Relaxed structures: amorphous La60Si40 oxynitride with 47% N

A learned potential made each cell by melting and quenching, and DFT then relaxed it at 0 K.

A cell of the glass, with its volume free (La25N27O31Si17), relaxed in r2SCAN+rVV10:
100
Lattice="11.4278 0 0 0 11.4278 0 0 0 11.4278" pbc="T T T"
O 1.345 10.96 0.008
La 9.603 6.665 0.208
O 11.324 8.253 0.308
Si 7.483 9.154 0.288
La 5.468 2.393 0.504
Si 9.196 2.415 0.549
O 10.385 1.322 0.857
N 9.526 4.027 1.185
N 7.443 7.698 1.237
O 3.318 1.443 1.347
N 2.763 8.133 1.328
N 8.116 10.415 1.31
N 7.752 1.9 1.384
O 2.621 5.424 1.737
O 0.692 3.487 2.017
Si 7.323 0.389 2.083
La 0.91 0.96 2.056
La 4.79 9.378 2.053
N 5.625 0.308 2.187
O 11.153 5.971 2.202
Si 10.721 4.346 2.348
Si 3.208 6.829 2.324
O 10.734 10.412 2.334
O 5.618 3.887 2.388
O 4.845 6.815 2.357
La 0.609 8.379 2.513
Si 9.165 10.166 2.738
Si 4.069 0.834 2.753
Si 7.629 7.765 2.912
La 7.862 3.816 3.084
N 3.061 10.898 3.175
N 9.078 8.581 3.437
O 7.662 6.278 3.64
N 8.26 11.419 3.559
O 6.387 8.55 3.695
Si 4.895 3.587 3.836
N 4.198 2.063 3.915
N 10.337 4.122 3.996
La 1.641 4.733 4.027
N 2.653 7.087 3.956
O 3.817 4.737 4.137
N 0.811 0.606 4.59
Si 2.108 10.769 4.608
La 5.176 6.535 4.864
N 8.025 2.36 5.034
Si 7.93 0.684 5.115
N 5.969 4.028 5.146
La 9.647 6.376 5.083
N 1.4 9.282 5.062
Si 1.94 7.703 5.414
O 6.456 0.096 5.635
O 0.613 6.639 5.63
La 7.741 9.335 5.627
La 10.345 2.392 5.702
O 1.75 2.951 5.702
Si 1.708 1.295 5.88
N 2.964 0.113 5.968
Si 7.282 3.508 6.123
La 4.819 1.666 6.199
N 9.052 0.092 6.264
O 8.438 4.678 6.38
O 5.949 8.097 6.435
N 2.875 7.636 6.873
N 9.21 7.86 6.96
La 11.097 10.584 7.139
La 4.196 9.657 7.18
O 0.823 1.253 7.267
O 3.257 5.037 7.377
N 6.815 2.858 7.631
O 10.4 3.048 8.031
La 1.555 3.544 8.043
O 3.443 2.21 8.093
Si 3.282 6.519 8.142
La 11.272 7.162 8.158
La 7.783 0.703 8.502
N 6.302 10.225 8.453
La 7.14 7.955 8.601
La 4.915 4.028 8.766
N 10.201 0.369 9.033
La 8.518 4.423 9.02
O 0.299 9.181 8.961
N 4.73 6.658 9.058
O 1.973 6.39 9.227
Si 10.493 2.001 9.389
N 3.68 10.268 9.477
O 10.624 5.625 9.79
Si 5.355 10.466 9.885
O 0.566 2.434 10.006
O 7.736 6.317 10.142
La 2.746 0.96 10.182
O 5.5 0.666 10.298
N 9.077 2.51 10.264
O 3.162 3.556 10.457
La 2.134 8.741 10.538
O 8.605 8.939 10.524
O 6.185 4.192 10.672
La 10.469 10.482 11.024
N 5.891 9.361 11.133
La 1.438 4.639 11.351
La 5.674 6.323 11.414

A cell of the glass, with its volume free (La26N28O31Si17), relaxed in r2SCAN+rVV10:
102
Lattice="11.5666 0 0 0 11.5666 0 0 0 11.5666" pbc="T T T"
Si 9.183 10.783 0.095
N 4.854 7.619 0.163
N 4.102 2.976 0.437
O 8.844 4.357 0.512
O 11.355 5.505 0.464
N 2.836 5.517 0.563
La 6.632 2.861 0.685
O 9.138 9.234 0.838
N 1.467 1.375 0.851
N 9.287 0.5 1.164
Si 3.981 4.466 1.287
O 5.569 5.026 1.256
N 6.386 9.602 1.283
N 3.754 10.73 1.271
O 5.932 0.834 1.559
Si 5.653 7.97 1.602
O 0.863 9.361 1.562
N 7.335 7.263 1.727
Si 5.358 10.872 1.844
Si 7.859 8.895 1.854
La 11.09 1.741 2.163
La 3.447 1.625 2.289
La 1.148 5.465 2.705
O 7.413 3.28 2.922
N 3.463 4.191 2.938
O 10.837 3.921 2.959
La 8.895 5.205 2.964
N 4.893 7.783 3.088
La 7.734 0.938 3.246
O 10.678 6.948 3.244
La 3.016 9.322 3.177
La 10.854 9.211 3.271
O 8.363 9.437 3.327
N 5.488 10.793 3.579
La 5.416 5.593 3.672
O 1.472 1.861 4.01
O 1.886 7.369 4.112
O 10.066 1.237 4.181
O 3.147 11.514 4.496
O 4.906 1.794 4.645
O 0.699 10.877 4.679
Si 4.795 0.172 4.785
Si 1.681 0.567 4.988
La 6.466 8.776 5.03
O 0.956 4.706 5.066
La 10.801 3.24 5.39
La 3.003 3.562 5.433
N 7.612 0.79 5.531
N 9.134 4.871 5.455
N 6.816 6.451 5.467
Si 2.752 7.348 5.546
O 3.772 6.026 5.581
O 10.725 9.019 5.648
N 3.526 8.89 5.655
La 11.063 6.679 5.764
La 9.843 11.247 5.87
N 5.196 11.04 6.339
La 6.75 2.919 6.483
Si 8.111 5.846 6.466
N 1.787 1.064 6.602
N 1.645 7.297 6.808
O 7.831 10.091 6.802
Si 6.89 11.458 6.751
Si 4.327 9.57 7.02
La 1.11 9.615 7.135
N 4.578 3.239 7.199
N 9.008 7.004 7.398
O 7.271 4.95 7.64
La 5.234 6.163 7.565
N 5.459 8.549 7.702
Si 0.659 1.062 7.904
N 11.099 2.393 7.872
N 11.084 11.319 7.927
N 11.044 5.274 7.982
N 6.897 0.878 8.103
La 4.012 1.188 8.227
O 3.322 10.227 8.184
Si 11.491 3.833 8.635
Si 10.082 6.502 8.654
La 8.89 9.158 8.707
O 1.549 3.962 8.847
La 1.645 6.381 8.829
N 11.139 7.887 9.003
O 1.605 1.098 9.308
O 3.992 6.262 9.679
Si 6.939 0.636 9.78
La 9.909 1.241 9.782
O 7.242 8.106 9.977
La 5.363 9.381 10.107
O 5.374 0.315 10.162
O 10.801 3.635 10.241
N 9.456 6.126 10.212
O 7.626 2.048 10.31
N 8.068 10.991 10.305
O 2.176 7.812 10.817
O 10.609 10.516 10.815
La 2.024 3.153 10.974
La 7.101 6.213 11.03
Si 10.095 4.9 11.174
Si 3.47 6.796 11.198
La 11.278 7.946 11.368
La 1.779 10.887 11.47

A cell of the glass, with its volume free (La25N27O31Si17), relaxed in r2SCAN+rVV10:
100
Lattice="11.5237 0 0 0 11.5237 0 0 0 11.5237" pbc="T T T"
N 9.118 8.687 0.111
Si 6.652 2.44 0.223
O 7.35 6.164 0.224
La 9.882 6.347 0.397
N 0.6 11.377 0.55
La 4.179 4.237 0.681
La 10.031 0.853 0.885
O 0.108 4.631 0.852
La 3.658 8.598 0.985
N 6.44 8.959 1.161
Si 8.098 9.424 1.198
N 4.143 6.252 1.514
N 2.167 2.692 1.638
O 3.592 11.029 1.601
O 1.251 8.499 1.675
N 6.306 2.567 1.879
Si 0.581 3.536 2.007
La 5.882 11.413 1.964
N 8.365 10.716 2.218
La 6.335 6.766 2.34
N 10.892 2.403 2.405
La 1.389 0.336 2.833
O 10.417 7.795 2.804
Si 0.3 8.586 2.988
Si 2.62 3.22 3.285
Si 5.522 2.698 3.379
N 1.296 4.387 3.406
O 4.375 8.235 3.371
N 4.231 3.856 3.451
La 2.891 6.346 3.593
O 0.02 10.075 3.645
La 8.909 3.252 3.699
N 8.27 5.588 3.712
N 5.082 1.108 3.923
O 1.062 7.841 4.255
O 7.073 7.952 4.34
N 2.39 1.972 4.427
La 8.836 9.725 4.391
O 6.581 3.149 4.592
La 10.758 6.178 4.639
O 9.08 0.77 4.811
Si 3.691 0.965 4.944
O 3.117 10.924 4.864
Si 7.723 6.543 5.028
O 10.267 4.042 5.305
La 5.162 9.07 5.291
O 9.035 7.182 5.813
N 6.968 10.521 5.833
N 2.784 5.364 5.855
La 1.268 9.776 5.923
La 0.831 3.421 6.034
Si 9.977 0.497 6.137
O 11.468 1.149 6.1
La 6.754 1.21 6.056
La 4.744 4.142 6.109
N 6.571 5.943 6.173
O 3.184 8.135 6.423
N 4.227 1.467 6.511
N 10.24 10.338 6.539
O 11.522 6.502 7.043
Si 3.062 6.569 6.987
O 9.113 1.109 7.401
O 2.201 11.309 7.576
Si 6.1 6.585 7.7
O 6.039 8.254 7.727
Si 3.187 1.135 7.824
N 4.483 5.995 7.923
La 7.651 10.276 8.039
O 2.08 2.343 8.116
O 10.971 3.555 8.135
La 9.407 5.99 8.074
Si 10.445 9.516 8.064
N 0.498 8.911 8.231
O 9.202 8.464 8.338
Si 0.58 7.206 8.448
N 2.22 6.755 8.487
La 0.111 0.977 8.561
O 6.685 1.15 8.674
La 3.67 9.548 8.798
N 7.007 6.078 9.048
N 3.955 0.669 9.246
La 8.761 2.6 9.348
O 10.266 10.644 9.282
Si 3.573 6.234 9.419
Si 5.571 0.469 9.684
N 5.873 10.326 9.745
N 11.265 6.624 9.827
La 0.568 4.264 10.008
N 9.045 4.776 10.219
O 3.09 4.934 10.248
O 4.278 7.473 10.237
O 10.825 2.059 10.393
Si 7.375 5.11 10.44
La 6.805 8.175 10.373
O 2.519 9.777 10.666
N 6.381 3.774 10.766
La 0.156 9.363 10.995
O 5.59 1.18 11.25
La 2.688 0.629 11.38
O 8.085 1.738 11.445

A cell of the glass, with its volume free (La26N28O31Si17), relaxed in r2SCAN+rVV10:
102
Lattice="11.5798 0 0 0 11.5798 0 0 0 11.5798" pbc="T T T"
N 3.849 1.686 0.075
N 10.386 3.926 0.092
La 5.724 8.079 0.146
O 0.565 6.102 0.223
La 8.053 4.288 0.282
Si 9.604 8.104 0.327
N 3.772 6.335 0.495
La 11.058 1.869 0.779
N 9.431 6.461 0.784
O 8.031 8.658 0.778
N 1.985 3.284 0.89
Si 10.803 5.389 0.923
La 1.95 7.888 1.003
N 5.054 3.942 1.212
Si 3.676 2.903 1.315
O 3.982 9.291 1.293
N 10.743 8.924 1.383
N 9.648 0.108 1.803
O 8.313 2.495 2.223
Si 10.223 10.162 2.467
O 6.375 10.978 2.619
N 11.052 5.219 2.665
O 5.835 7.711 2.677
La 6.036 1.817 2.931
La 8.191 7.374 2.906
Si 9.256 1.306 2.962
N 3.661 2.432 2.96
La 4.644 5.751 2.982
O 2.36 11.49 3.176
O 2.01 8.918 3.29
N 8.81 9.646 3.32
La 1.37 3.837 3.397
La 4.557 9.626 3.636
N 10.572 2.084 3.675
Si 7.529 10.624 3.733
O 7.155 5.352 3.826
La 0.237 7.221 3.822
N 11.309 10.373 3.794
Si 1.402 10.307 3.925
O 8.125 0.64 4.038
Si 3.125 1.159 4.005
N 2.476 5.875 4.008
La 9.524 4.161 4.205
O 6.363 3.148 4.835
N 4.473 0.636 4.893
O 2.012 1.958 4.935
O 9.686 7.274 4.899
N 7.02 10.045 5.232
Si 6.775 4.712 5.323
N 1.766 10.445 5.58
La 11.391 0.954 5.749
O 11.467 4.463 5.695
La 9.568 9.575 5.681
O 5.322 5.373 5.843
O 4.384 8.586 5.786
La 4.116 3.113 6.109
O 0.742 7.845 6.095
La 2.999 6.751 6.264
La 7.155 1.032 6.426
N 8.092 4.795 6.37
Si 1.059 9.356 6.662
N 9.387 1.097 7.021
O 2.312 4.547 6.993
La 6.358 8.731 6.983
Si 0.723 4.121 7.087
La 3.65 11.062 7.099
La 9.81 6.263 7.207
O 11.314 10.001 7.329
N 0.581 2.478 7.502
O 5.831 2.803 7.531
O 8.798 8.606 7.611
O 2.205 9.106 7.811
O 3.354 1.803 7.928
N 5.96 11.129 7.922
O 0.062 5.012 8.303
Si 1.789 1.764 8.418
O 1.587 0.178 8.625
La 6.633 4.94 8.6
La 9.75 2.414 8.883
O 3.012 6.953 8.88
N 8.288 6.492 8.97
Si 8.463 8.166 9.235
Si 2.892 8.547 9.267
N 4.339 9.431 9.364
Si 5.864 10.279 9.406
N 7.029 9.035 9.588
La 5.493 1.932 9.711
La 11.569 10.36 9.79
O 1.785 2.629 9.851
N 7.584 3.123 9.894
O 4.313 4.351 10.1
La 1.902 5.176 10.127
N 9.715 8.728 10.295
O 10.072 0.635 10.444
N 1.883 9.018 10.542
N 5.925 11.28 10.792
O 6.253 5.79 11.139
Si 2.218 2.023 11.33
La 3.509 10.86 11.382
La 8.215 10.871 11.374
O 1.341 0.642 11.467
Si 4.786 5.093 11.496

A cell of the glass, with its volume free (La25N27O31Si17), relaxed in r2SCAN+rVV10:
100
Lattice="11.5452 0 0 0 11.5452 0 0 0 11.5452" pbc="T T T"
N 0.089 5.38 0.145
Si 5.976 2.857 0.305
N 5.198 6.196 0.28
N 0.848 0.865 0.445
N 4.411 3.385 0.777
N 11.115 9.981 0.918
La 10.602 7.681 1.035
O 8.438 11.463 1.027
N 2.493 10.311 1.119
Si 4.226 5.074 1.167
N 2.601 5.595 1.197
La 6.383 10.23 1.382
Si 0.955 10.917 1.385
N 6.985 2.216 1.585
N 9.957 2.005 1.693
Si 8.435 1.341 1.881
Si 0.105 1.613 1.901
La 3.149 8.291 2.004
N 0.998 3.008 2.118
La 6.924 6.74 2.152
O 5.519 8.454 2.394
N 5.113 0.478 2.729
N 8.83 8.374 2.668
La 3.182 2.522 2.824
N 0.43 0.2 2.924
N 4.69 5.124 2.927
La 0.681 5.159 2.882
La 9.781 10.463 3.01
Si 6.372 1.578 3.084
O 0.879 7.941 3.124
O 9.948 5.316 3.234
N 7.958 0.867 3.497
O 3.488 9.991 3.952
Si 4.296 11.402 4.107
N 6.026 2.787 4.233
Si 5.81 4.497 4.154
N 7.237 5.387 4.183
O 2.43 4.343 4.283
Si 3.629 5.463 4.328
N 3.083 7.054 4.439
La 8.777 3.679 4.453
Si 1.498 7.677 4.638
N 3.206 1.032 4.721
La 9.382 7.13 4.808
La 1.188 11.422 5.235
O 5.404 11.131 5.331
N 4.765 4.896 5.512
N 0.375 6.686 5.533
N 1.57 8.999 5.814
La 7.625 0.468 5.946
La 4.305 8.866 5.899
O 10.147 11.227 5.931
O 6.991 8.215 6.115
La 4.558 2.221 6.204
O 8.605 2.539 6.527
O 8.901 5.605 6.473
Si 0.381 8.038 6.64
O 0.99 1.572 6.945
La 6.495 6.009 6.893
N 10.372 8.632 6.875
Si 9.935 10.23 7.265
O 3.067 3.334 7.483
O 4.106 7.253 7.54
La 2.499 5.622 7.578
Si 7.28 8.952 7.55
N 8.244 10.315 7.587
O 6.131 1.302 7.665
Si 1.755 2.532 8.007
La 10.313 2.192 8.121
O 0.867 7.403 8.112
O 5.808 9.395 8.142
O 0.704 3.773 8.348
La 10.186 6.101 8.375
O 7.847 7.742 8.572
O 10.762 10.89 8.567
La 7.072 3.167 8.918
N 6.012 5.482 9.071
O 9.21 4.198 9.164
O 2.192 1.712 9.343
O 2.814 9.72 9.448
O 8.527 1.29 9.502
La 6.718 11.308 9.492
La 4.426 8.076 9.739
La 0.618 9.12 9.745
O 2.355 5.726 9.968
N 10.042 7.784 10.193
Si 8.387 8.016 10.171
O 10.862 2.487 10.458
O 5.793 1.687 10.684
Si 6.372 5.592 10.714
O 7.784 9.419 10.706
La 3.266 0.001 10.877
La 10.174 0.23 10.94
O 7.667 6.735 11.033
O 5.12 10.122 11.025
La 1.456 3.212 11.092
N 7.028 4.099 11.266
Si 1.635 6.118 11.406
La 9.59 4.026 11.537
O 1.523 7.756 11.501

A cell of the glass, with its volume free (La26N28O31Si17), relaxed in r2SCAN+rVV10:
102
Lattice="11.4976 0 0 0 11.4976 0 0 0 11.4976" pbc="T T T"
La 7.539 10.971 0.138
O 9.323 9.27 0.158
La 4.176 10.241 0.277
La 9.455 2.613 0.391
La 3.873 3.324 0.377
La 0.378 9.054 0.691
N 6.343 8.564 0.78
O 0.212 4.074 0.865
O 10.793 6.813 0.926
O 1.633 11.209 0.859
La 8.599 6.52 1.255
Si 3.644 7.046 1.459
N 7.09 1.483 1.699
O 3.204 5.419 1.835
N 2.558 8.264 1.818
N 2.118 2.312 1.924
Si 0.55 2.989 2.031
N 8.318 4.164 1.976
Si 2.118 0.63 2.14
N 10.708 1.996 2.247
O 3.677 0.058 2.314
Si 7.017 3.123 2.344
N 5.44 3.81 2.334
Si 6.087 8.194 2.419
La 0.739 6.256 2.649
N 5.031 6.83 2.56
Si 4.558 5.128 2.976
O 11.197 9.42 2.956
O 7.516 7.789 3.229
O 5.509 9.51 3.232
La 10.218 0.065 3.335
O 0.592 3.983 3.394
O 1.284 0.205 3.464
La 5.717 0.505 3.588
N 9.932 6.523 3.683
La 2.681 9.614 3.948
La 9.676 4.056 4.027
O 7.319 2.807 4.182
O 1.519 7.499 4.438
N 3.937 4.778 4.508
Si 8.533 7.015 4.464
N 7.691 0.148 4.725
La 2.242 2.852 4.689
O 7.473 5.869 5.002
La 11.075 8.572 5.085
Si 8.028 1.696 5.298
O 3.352 0.564 5.36
N 9.73 1.994 5.44
La 6.016 8.101 5.522
O 3.873 8.564 5.612
O 10.599 10.924 5.579
N 8.686 8.133 5.789
La 5.93 4.259 5.921
La 2.808 6.396 5.997
N 1.276 4.532 6.2
Si 10.789 0.913 6.348
N 0.928 1.404 6.422
O 9.812 4.956 6.401
Si 2.176 0.214 6.52
O 7.241 2.17 6.699
N 1.702 10.072 6.658
La 8.382 10.504 6.743
O 5.168 6.296 6.78
Si 11.39 5.209 6.93
O 11.479 6.888 6.981
N 6.181 9.821 7.289
O 4.31 3.526 7.614
N 9.883 0.716 7.792
La 3.885 9.61 7.833
La 8.674 6.832 7.855
O 3.045 0.598 7.969
La 9.344 3.139 8.093
La 1.772 3.159 8.246
O 7.273 4.931 8.398
N 11.264 4.502 8.464
La 0.674 8.642 8.453
O 3.02 7.336 8.587
La 5.256 1.529 8.81
La 4.65 5.55 8.961
Si 6.541 9.571 8.986
N 8.242 9.498 9.083
Si 10.301 0.5 9.432
N 5.77 8.112 9.4
O 10.112 7.712 9.533
N 11.367 1.774 9.839
N 10.899 10.357 9.759
Si 9.584 9.222 10.03
N 5.887 10.878 9.97
La 1.702 0.367 10.099
O 2.746 4.388 10.053
Si 7.241 4.687 10.082
N 2.777 9.573 10.078
O 6.106 3.482 10.204
Si 2.835 7.842 10.223
O 8.909 0.788 10.333
O 8.827 4.345 10.347
La 0.149 5.486 10.542
O 3.791 1.383 10.633
N 1.26 7.453 10.555
N 6.77 6.054 10.93
Si 5.872 7.499 10.972
N 4.112 7.17 11.263
